Relaxed crystal structures

AgHg2InTe4 (I-42m), relaxed in r2SCANh:
{"group": "I-42m", "cell": {"a": 6.534, "c": 12.939}, "sites": [["Ag", "2a", 0, 0, 0], ["Hg", "4d", 0, 0.5, 0.25], ["In", "2b", 0, 0, 0.5], ["Te", "8i", 0.249, 0.249, 0.1226]]}

Hg3BeTe4 (I-42m), relaxed in r2SCAN+rVV10:
{"group": "I-42m", "cell": {"a": 6.3, "c": 12.514}, "sites": [["Be", "2a", 0, 0, 0], ["Hg", "2b", 0, 0, 0.5], ["Hg", "4d", 0, 0.5, 0.25], ["Te", "8i", 0.2239, 0.2239, 0.1139]]}
